Relaxed point defects in Pt7Cu (Fm-3m)

Each is one defect in a periodic cell, named by the atoms that it adds and removes. Nearby atoms may have rearranged, and its site needn't be the most stable one. Unless it was free, the lattice is the bulk crystal's, which may come from another functional.

One Pt vacancy (Cu6Pt41), relaxed in r2SCAN:
47
Lattice="7.8057 3.9028 -3.9028 3.9028 -7.8057 -3.9028 -7.8057 3.9028 -3.9028" pbc="T T T"
Pt 2.002 0 -9.812
Pt -2.002 -2.006 -7.805
Pt 9.804 -2.005 -7.802
Pt 1.968 -1.935 -7.823
Pt 5.843 -1.934 -7.82
Pt 0 -0.001 -7.807
Cu 3.913 0.009 -7.81
Pt 1.971 1.939 -7.823
Cu 0.01 3.907 -7.815
Pt -1.998 -3.899 -5.907
Pt -3.903 -2 -5.902
Pt -0.009 -1.975 -5.875
Pt 3.903 -1.952 -5.854
Pt 7.815 -1.972 -5.877
Pt -1.971 -0.017 -5.867
Pt 1.951 0 -5.854
Pt 0 1.952 -5.854
Pt -1.935 3.92 -5.871
Pt 1.94 3.917 -5.872
Pt 0.008 5.907 -5.907
Pt 1.963 -3.917 -5.836
Pt 5.838 -3.92 -5.838
Pt 5.873 0.017 -5.842
Pt -3.912 1.972 -5.831
Pt 3.912 1.975 -5.834
Pt 5.901 3.899 -5.801
Pt 0 -3.9 -3.9
Cu 3.893 -3.907 -3.893
Pt -1.951 -1.951 -3.903
Pt 5.854 -1.951 -3.903
Pt 1.932 -1.939 -3.886
Pt -3.903 -0.002 -3.905
Cu -0.01 -0.009 -3.899
Pt 3.903 0.001 -3.901
Pt -1.94 1.934 -3.888
Pt 1.935 1.935 -3.885
Pt -5.901 2.005 -3.906
Pt 5.905 2.006 -3.903
Cu -3.896 3.904 -3.904
Pt 0 3.903 -3.903
Cu 3.896 3.901 -3.901
Pt 1.951 -3.903 -1.951
Pt -3.903 1.951 -1.951
Pt 3.903 1.951 -1.951
Pt 0 -1.903 -1.903
Pt 1.9 0 -1.897
Pt -0.008 1.899 -1.899
